Relaxed structures: amorphous Zn39Hf27In22Zr12 oxide

A learned potential made each cell by melting and quenching, and DFT then relaxed it at 0 K.

A cell of the glass, with its volume free (Hf11In8O60Zn16Zr5), relaxed in r2SCAN+rVV10:
100
Lattice="10.7629 0 0 0 10.7629 0 0 0 10.7629" pbc="T T T"
O 3.165 5.958 0.058
O 8.697 7.767 0.053
Zn 10.565 8.546 0.068
Hf 4.135 4.062 0.216
O 7.866 4.798 0.245
O 5.879 7.61 0.211
O 3.222 8.663 0.188
Zr 9.143 3.085 0.423
O 5.655 10.385 0.866
Zn 5.971 1.472 1.088
In 1.264 5.614 1.116
Hf 7.262 8.965 1.099
O 2.485 0.94 1.209
O 8.529 10.58 1.177
Zn 8.771 6.281 1.316
O 10.434 1.998 1.635
Zr 4.327 7.453 1.618
O 2.488 3.929 1.671
O 5.051 5.468 1.666
Zn 2.238 9.792 1.66
O 7.623 2.531 1.756
O 4.968 3.082 1.839
Zn 6.664 4.316 1.83
O 0.302 9.344 1.768
O 10.441 6.072 2.386
Hf 1.587 2.24 2.522
O 2.697 6.439 2.527
Hf 9.841 0.161 2.614
O 8.363 7.946 2.583
O 5.89 8.517 2.649
O 7.861 5.268 3.033
O 3.33 8.901 3.077
Zn 10.281 7.93 3.207
Hf 3.996 4.59 3.307
O 0.927 0.644 3.556
Zn 6.984 2.251 3.636
Zn 9.579 4.732 3.643
In 6.947 7.052 3.846
O 3.043 2.711 3.884
O 0.29 3.502 3.914
O 8.514 1.091 4.023
O 4.843 6.514 4.017
O 5.601 0.97 4.077
O 9.638 9.652 4.201
In 4.934 9.77 4.17
Hf 2.763 7.245 4.429
O 5.533 3.637 4.468
O 0.954 7.956 4.553
Zn 9.817 2.297 4.787
O 2.721 5.253 4.815
Zn 0.777 9.873 4.789
Hf 4.301 2.025 5.258
O 6.461 8.933 5.423
Zn 1.201 4.372 5.498
O 8.568 3.659 5.579
O 3.815 0.169 5.747
In 8.178 10.309 5.672
O 7.217 6.306 5.78
O 3.761 8.355 5.839
Zn 6.428 4.423 6.022
O 1.314 10.594 6.449
O 9.99 1.319 6.473
Zn 8.884 5.666 6.482
O 2.322 2.971 6.573
O 10.761 5.381 6.581
Hf 5.508 7.384 6.635
O 4.776 5.552 6.768
O 9.153 8.924 6.864
O 7.341 1.04 7.126
O 4.889 2.723 7.068
Hf 3.098 9.834 7.305
Hf 1.016 1.713 7.397
Zr 8.599 2.584 7.482
Zn 0.084 9.448 7.585
O 7.338 4.108 7.807
Hf 3.712 4.222 7.859
O 1.693 8.512 8.035
O 10.586 3.18 8.204
O 2.186 5.595 8.204
Zn 5.831 1.499 8.338
O 6.651 7.337 8.257
O 4.242 8.19 8.261
O 9.121 6.142 8.511
O 4.454 0.037 8.581
O 1.953 0.564 8.689
Zr 0.169 5.227 8.676
In 8.503 8.248 8.707
O 5.022 4.845 9.334
In 6.991 5.563 9.278
Zr 2.65 7.3 9.348
O 10.111 9.749 9.372
O 2.865 3.262 9.54
O 8.575 2.051 9.603
O 7.28 9.712 9.641
In 5.261 9.284 9.787
Zn 8.731 0.182 9.967
In 3.313 1.211 10.083
O 5.225 2.19 10.133
O 0.726 6.912 10.132
O 10.647 4.377 10.67

A cell of the glass, with its volume free (Hf11In10O63Zn16Zr5), relaxed in r2SCAN+rVV10:
105
Lattice="10.9664 0 0 0 10.9664 0 0 0 10.9664" pbc="T T T"
In 1.383 9.371 0.24
Zr 9.533 7.301 0.32
Zn 8.361 10.539 0.333
O 8.072 3.719 0.538
Zn 3.786 3.886 0.505
O 3.33 8.586 0.453
O 7.36 6.946 0.673
Hf 6.481 2.502 0.797
O 3.319 5.735 0.95
O 9.831 9.305 0.895
Zr 4.985 9.851 0.868
O 0.102 4.572 1
O 0.559 7.589 1.262
Hf 10.054 2.88 1.471
Zn 1.389 5.87 1.465
O 9.078 1.06 1.605
O 7.022 9.689 1.638
O 4.815 2.973 1.848
Zn 7.779 5.165 1.83
O 1.189 10.203 2.109
O 9.106 6.713 2.343
O 6.707 1.507 2.567
Hf 7.204 7.82 2.695
O 5.149 8.236 2.653
Hf 10.623 8.973 2.744
O 4.332 10.799 2.658
O 0.534 2.398 2.796
In 4.178 6.325 2.788
O 9.086 4.014 2.891
O 6.291 5.736 2.983
Zr 8.136 0.114 3.249
Hf 4.821 1.652 3.419
O 1.388 5.556 3.386
O 8.667 9.056 3.376
Zn 10.33 5.547 3.457
Hf 1.283 0.58 3.605
O 2.841 1.965 3.648
O 10.348 10.751 3.858
O 3.852 4.626 3.991
Hf 1.937 3.72 4.094
O 10.826 7.574 4.233
Zr 4.173 9.512 4.323
O 6.429 10.319 4.397
O 3.447 7.404 4.481
Zn 9.05 3.169 4.599
O 2.293 10.014 4.555
In 5.928 4.622 4.77
Zn 1.575 7.059 4.787
O 8.394 1.375 4.903
O 7.462 7.264 4.906
O 5.747 2.606 4.953
O 10.903 3.959 4.956
Zn 9.337 8.103 5.291
O 4.413 0.49 5.377
O 0.903 1.261 5.566
O 7.925 4.459 5.696
Zn 6.754 8.871 5.813
Zn 10.036 0.287 5.898
In 6.513 0.9 5.968
O 2.356 3.438 6.035
O 8.615 9.745 6.049
O 4.806 8.693 6.194
In 2.911 1.316 6.523
In 3.868 6.749 6.582
O 1.759 6.704 6.695
Hf 0.457 3.135 6.754
O 5.246 5.139 6.784
In 7.86 6.182 6.939
O 9.748 1.972 7.209
O 9.672 7.403 7.212
Zn 8.391 3.294 7.259
O 6.62 10.48 7.611
O 6.771 2.229 7.707
O 10.558 4.625 7.724
O 10.606 10.219 7.671
O 7.043 7.872 7.805
O 3.103 10.611 8.005
Hf 8.689 9.359 8.057
O 1.38 1.97 8.194
O 4.09 2.271 8.183
Zr 0.349 6.453 8.201
In 4.848 9.366 8.208
Zn 1.397 9.723 8.208
Hf 5.518 3.687 8.277
O 7.55 4.669 8.489
O 4.245 7.325 8.56
Zn 6.897 0.789 9.044
In 10.51 1.049 9.044
O 1.824 5.437 9.331
O 8.712 0.027 9.39
O 1.198 8.135 9.359
Hf 2.846 1.309 9.628
Zn 9 4.342 9.801
Zn 6.841 7.627 9.849
O 8.726 8.333 9.767
O 10.037 5.997 9.876
O 1.173 0.076 10.02
In 3.009 6.961 10.128
O 5.753 9.181 10.065
Zn 0.926 3.986 10.231
O 10.243 2.766 10.251
O 5.431 3.66 10.254
O 2.39 2.833 10.78
O 3.947 0.288 10.85
O 6.559 0.789 10.873

A cell of the glass, with its volume free (Hf11In8O59Zn15Zr5), relaxed in r2SCAN+rVV10:
98
Lattice="10.6929 0 0 0 10.6929 0 0 0 10.6929" pbc="T T T"
O 8.634 1.228 0.299
Zr 6.398 5.01 0.351
Zn 4.128 2.934 0.512
In 3.014 6.39 0.532
Zn 10.604 8.279 0.584
Hf 9.717 5.045 0.728
O 7.364 6.816 0.742
O 3.307 9.824 0.732
O 8.738 9.216 0.861
O 5.558 1.616 1.028
O 0.498 10.247 1.076
Hf 1.366 2.841 1.219
O 2.77 4.368 1.324
O 8.106 4.316 1.503
O 1.606 7.503 1.619
In 5.077 10.363 1.638
O 9.802 6.805 1.747
Hf 9.392 0.35 1.816
O 5.436 4.031 1.917
Zn 2.038 9.39 2.107
O 0.356 4.501 2.184
O 4.361 6.722 2.213
O 2.671 1.787 2.261
O 10.571 1.913 2.318
O 6.294 8.8 2.329
Hf 8.176 7.922 2.353
Zn 0.877 6.275 2.968
O 7.776 0.983 3.066
In 3.876 4.776 3.109
In 6.01 2.28 3.165
Zn 7.922 4.815 3.316
O 9.254 9.484 3.401
O 4.801 0.53 3.58
Zn 10.611 3.132 3.784
O 7.305 6.661 3.771
Hf 5.364 7.67 3.753
O 1.647 10.165 3.835
Hf 2.939 1.169 4.094
O 4.021 2.998 4.368
O 6.746 3.783 4.39
O 10.619 7.324 4.427
O 9.479 4.457 4.511
O 2.139 5.419 4.46
O 4.821 5.857 4.677
O 3.844 8.528 4.758
Hf 8.025 10.647 4.804
O 1.396 2.588 4.905
O 6.7 9.092 4.932
Zr 0.142 9.343 4.951
O 10.085 0.656 5.342
Zn 3.093 6.824 5.37
Hf 9.921 5.947 5.638
O 7.123 1.323 5.86
In 2.858 3.896 5.873
Zr 6.398 5.074 5.883
O 2.659 0.744 6.162
O 8.965 9.27 6.227
O 8.197 6.378 6.498
O 1.212 8.859 6.531
In 3.374 9.474 6.649
Hf 0.675 1.558 6.661
O 5.732 6.879 6.841
Zr 7.048 8.374 6.827
O 4.521 4.526 7.046
O 0.546 5.739 7.073
Zn 8.319 2.348 7.185
O 7.184 3.883 7.233
Zn 6.102 0.611 7.307
O 10.136 3.087 7.28
O 3.193 7.282 7.255
O 5.43 9.517 7.421
O 2.037 3.016 7.64
In 1.317 7.424 8.183
O 0.252 0.5 8.299
Zn 9.397 9.965 8.253
O 7.891 0.749 8.362
Hf 4.541 6.157 8.432
Zn 3.278 1.652 8.506
Zn 5.721 3.562 8.472
O 5.194 1.706 8.632
Zr 0.593 4.266 8.64
Zn 8.244 6.306 8.571
O 8.127 8.39 8.606
O 3.065 10.309 8.615
O 6.454 5.988 9.133
O 1.992 5.702 9.348
O 9.761 5.626 9.446
O 0.412 8.688 9.474
Zn 4.407 9.401 9.661
O 4.123 7.5 9.852
O 7.019 3.374 10.019
O 4.545 4.599 9.966
In 1.498 10.577 9.969
Hf 6.936 1.342 10.101
O 2.384 1.977 10.289
O 0.078 3.525 10.43
Zn 7.289 8.523 10.354
O 6.103 10.06 10.382

A cell of the glass, with its volume free (Hf11In10O61Zn16Zr4), relaxed in r2SCAN+rVV10:
102
Lattice="10.7524 0 0 0 10.7524 0 0 0 10.7524" pbc="T T T"
O 2.421 9.159 0.109
Hf 1.755 5.081 0.429
O 6.916 10.629 0.4
O 5.629 2.631 0.508
O 8.01 7.643 0.615
O 10.383 10.31 0.576
Zn 9.876 8.469 0.926
O 3.827 0.684 1.073
Zn 10.46 2.826 1.066
O 0.311 6.642 1.108
O 8.6 2.306 1.184
O 3.228 6.249 1.187
Zn 8.691 0.361 1.286
O 2.853 3.395 1.333
O 5.79 5.434 1.349
O 5.484 8.323 1.302
In 1.691 0.142 1.38
In 7.195 3.794 1.522
Zn 5.404 10.324 1.619
In 3.309 8.245 1.788
O 8.534 5.47 2.052
Hf 6.957 6.908 2.13
Zn 4.633 2.128 2.22
O 0.656 4.437 2.25
O 0.684 1.703 2.475
Zn 4.389 5.718 2.727
O 9.697 8.006 2.898
O 2.358 9.721 2.931
Zr 10.385 6.064 3.058
O 8.413 0.042 3.171
O 6.178 2.865 3.267
Hf 2.105 3.308 3.272
O 4.007 7.427 3.639
O 5.382 10.408 3.629
O 3.35 1.797 3.674
O 7.214 7.96 3.849
O 3.576 4.52 3.912
O 6.311 5.592 3.956
In 6.939 1.05 4.323
In 10.729 1.195 4.331
Hf 8.869 9.177 4.347
Zn 5.377 8.555 4.353
O 0.922 6.382 4.571
In 3.375 10.67 4.592
O 9.12 5.337 4.812
O 0.831 3.14 4.863
O 10.626 9.952 4.892
Hf 5.276 3.963 4.961
Zn 2.708 7.053 5.141
O 8.967 1.817 5.25
Hf 7.388 6.477 5.536
Zn 8.932 3.67 5.639
O 2.694 8.957 5.683
O 1.706 0.796 5.802
O 6.185 2.341 5.795
O 7.651 10.316 5.828
O 8.979 7.839 5.87
O 3.763 3.184 6.2
O 5.962 7.891 6.162
O 4.644 0.086 6.412
O 6.291 4.989 6.41
In 10.529 6.145 6.385
Hf 1.061 9.638 6.551
Zr 1.723 2.667 6.722
O 3.45 6.123 6.665
Hf 8.689 1.056 7.233
O 0.805 4.509 7.336
O 0.637 7.79 7.288
Hf 6.12 9.619 7.27
Hf 4.862 1.861 7.376
O 8.524 3.271 7.5
O 8.512 6.006 7.484
O 9.907 10.205 7.614
O 0.047 1.897 7.701
Zn 4.677 7.092 7.698
O 6.782 0.774 7.925
Zn 9.105 8.276 7.935
Zn 2.557 5.26 8.078
O 2.929 2.105 8.281
Hf 7.081 4.742 8.345
O 1.705 10.055 8.503
O 5.917 3.096 8.647
Zn 10.15 3.566 8.608
O 4.76 8.823 8.612
O 7.417 8.892 8.578
O 5.716 6.087 9.017
In 0.071 0.495 9.369
O 4.763 0.852 9.361
O 8.806 1.318 9.358
In 1.211 8.137 9.399
Zn 3.527 10.046 9.39
O 1.865 6.275 9.555
O 9.954 7.756 9.666
O 3.261 4.283 9.78
Zr 6.816 1.53 9.923
O 7.888 4.537 10.19
Zr 3.454 2.267 10.294
O 10.726 4.191 10.344
Zn 6.647 8.667 10.3
Zn 4.667 5.511 10.491
O 1.456 1.576 10.551
In 9.338 5.949 10.621

A cell of the glass, with its volume free (Hf11In8O60Zn16Zr5), relaxed in r2SCAN+rVV10:
100
Lattice="10.8082 0 0 0 10.8082 0 0 0 10.8082" pbc="T T T"
O 10.065 3.671 0.193
Zr 4.515 7.007 0.158
O 9.247 0.778 0.319
Zn 8.513 4.888 0.347
O 0.629 8.455 0.27
Zn 0.083 1.859 0.488
O 6.468 0.961 0.618
O 0.506 5.821 0.708
O 6.196 7.867 0.84
O 8.704 6.692 1.069
O 7.159 3.756 1.295
O 3.866 10.787 1.288
Zn 3.02 3.171 1.363
Zr 2.283 9.489 1.37
O 3.236 7.652 1.703
In 8.14 1.905 1.762
Hf 10.493 7.368 1.839
O 1.287 2.351 1.928
O 4.86 5.733 1.892
In 0.308 4.232 2.195
O 4.598 2.752 2.442
O 2.384 4.719 2.569
In 7.313 7.569 2.61
O 9.128 8.601 2.738
O 1.063 8.561 2.816
O 9.45 3.163 2.931
Hf 5.863 4.276 2.875
Zn 4.068 1.059 3.172
O 8.196 0.587 3.284
O 10.356 5.896 3.288
Hf 3.427 6.33 3.3
O 2.392 10.8 3.283
O 7.289 5.677 3.451
Zn 0.997 1.446 3.661
Zn 9.381 10.008 3.936
O 5.37 0.242 4.326
In 8.728 4.512 4.32
O 6.81 3.258 4.444
Zn 2.716 3.869 4.411
O 3.491 8.077 4.371
O 6.552 8.364 4.378
O 4.659 4.96 4.456
In 1.705 9.361 4.709
O 0.137 0.108 4.84
O 0.982 3.093 4.764
In 7.179 1.116 4.935
O 2.196 5.813 4.992
Zn 0.333 6.422 4.962
Hf 4.923 9.285 5.026
O 3.828 2.443 5.147
O 0.272 8.182 5.652
O 8.48 10.269 5.831
O 9.933 5.133 5.932
Hf 5.327 3.651 6.096
O 9.473 2.295 6.209
Zn 7.52 8.641 6.185
O 3.223 10.067 6.244
Hf 0.35 3.537 6.599
Hf 10.112 0.361 6.739
In 3.194 1.261 6.741
O 6.544 1.958 6.681
Zn 2.82 6.202 6.776
O 5.579 9.039 6.864
O 6.994 4.457 7.088
O 7.752 7.106 7.192
O 1.083 1.639 7.303
O 4.529 5.32 7.265
Zn 0.625 8.122 7.5
O 4.233 2.822 7.69
O 1.792 4.568 7.665
Zn 9.247 6.009 7.747
Zr 8.113 2.846 7.767
O 2.61 7.842 7.804
O 0.147 9.908 8.086
Hf 6.288 6.103 8.182
O 8.86 0.883 8.287
O 9.895 3.981 8.3
Hf 4.123 9.212 8.305
O 0.056 6.659 8.713
O 3.378 0.361 8.806
Hf 3.512 4.172 9.001
O 5.238 7.607 9.045
Zn 1.687 1.278 9.206
O 5.728 10.387 9.303
O 7.176 2.444 9.451
O 7.849 5.789 9.479
Zr 0.519 4.826 9.722
Zn 1.781 7.497 9.746
Zr 7.564 0.304 9.788
O 5.234 5.132 9.832
O 8.426 9.256 9.825
O 1.773 3.176 9.856
O 2.682 5.792 9.976
In 10.354 9.926 10.091
O 3.319 8.775 10.284
Zn 7.747 7.592 10.398
Hf 4.647 0.776 10.542
O 4.176 2.771 10.516
Zn 6.048 3.524 10.551
O 1.192 0.246 10.792

A cell of the glass, with its volume free (Hf11In10O63Zn16Zr5), relaxed in r2SCAN+rVV10:
105
Lattice="10.8629 0 0 0 10.8629 0 0 0 10.8629" pbc="T T T"
O 6.478 8.57 0.092
O 9.108 9.998 0.113
O 0.573 7.306 0.191
In 9.371 4.133 0.315
Zr 10.648 0.755 0.445
Hf 6.319 3.141 0.429
In 2.986 1.716 0.512
Hf 1.407 5.287 0.766
In 7.151 10.54 0.775
In 7.416 6.65 0.89
Zn 4.484 5.638 1.125
O 7.575 4.493 1.263
O 1.607 0.344 1.408
O 10.194 2.469 1.406
In 10.27 8.619 1.424
O 2.172 3.466 1.527
O 6.905 1.659 1.696
O 2.833 6.116 1.887
O 3.971 8.828 1.921
O 10.618 5.09 1.958
O 5.041 3.983 2.222
O 5.841 6.642 2.179
O 8.69 7.65 2.242
O 10.013 10.597 2.298
O 4.046 1.462 2.528
Zn 3.395 10.548 2.452
Zn 2.464 7.858 2.551
O 6.779 9.941 2.78
O 0.707 8.202 2.999
Zn 5.586 8.417 3.011
Zn 0.774 0.052 3.304
Zr 3.329 3.215 3.302
Hf 10.659 3.414 3.297
Zn 9.522 6.462 3.542
In 6.359 1.371 3.641
Zn 8.579 10.026 3.591
Hf 5.931 5.274 3.745
O 7.904 5.315 3.699
O 1.614 3.932 4.092
O 2.365 10.149 4.117
O 9.008 2.686 4.246
O 0.399 1.668 4.263
O 4.881 7.089 4.428
O 4.189 4.491 4.718
O 6.392 3.21 4.756
O 10.17 4.84 4.754
Zn 0.816 8.721 4.92
O 5.164 0.239 4.995
O 7.76 0.453 4.975
O 10.046 10.083 5.044
Zn 3.17 5.986 5.105
O 3.29 2.023 5.292
O 9.996 7.403 5.276
Hf 8.236 4.266 5.436
Hf 9.661 1.242 5.642
O 1.731 7.003 5.568
Zn 1.502 2.699 5.799
O 6.574 5.612 5.772
Zr 3.28 10.778 5.829
O 7.161 8.644 5.997
Hf 5.652 7.316 6.336
In 4.92 3.099 6.375
Zr 0.087 5.896 6.414
O 4.5 9.121 6.426
Hf 6.442 10.516 6.445
In 9.172 8.8 6.501
O 1.664 9.63 6.696
O 8.651 2.717 6.812
O 0.411 1.399 6.909
O 0.928 4.154 7.038
O 9.024 5.422 7.078
O 3.917 6.365 7.106
O 8.567 0.021 7.357
O 6.071 1.508 7.408
In 2.593 7.965 7.467
O 3.367 0.615 7.811
O 3.447 3.664 7.879
O 5.932 4.176 7.931
O 0.676 7.031 8.043
Zn 1.391 0.387 8.245
O 6.177 6.873 8.322
O 6.022 10.019 8.439
Zr 8.037 1.819 8.516
O 8.948 8.356 8.516
In 7.59 5.307 8.557
Hf 1.635 3.631 8.836
Hf 4.447 5.247 8.784
Hf 4.919 0.762 9.11
Zn 7.022 8.486 9.076
Zn 9.585 10.143 9.053
Zn 10.221 6.999 9.41
O 3.34 7.939 9.508
O 9.643 1.336 9.59
O 7.855 3.49 9.732
O 0.627 10.121 9.695
O 1.518 1.888 9.828
O 0.215 4.511 10.042
O 2.702 5.013 9.951
O 6.782 1.154 10.09
Zn 1.678 8.604 10.086
O 8.702 6.118 10.185
O 4.592 2.546 10.29
O 5.583 5.207 10.498
O 4.127 10.741 10.711
Zn 4.497 8.809 10.821
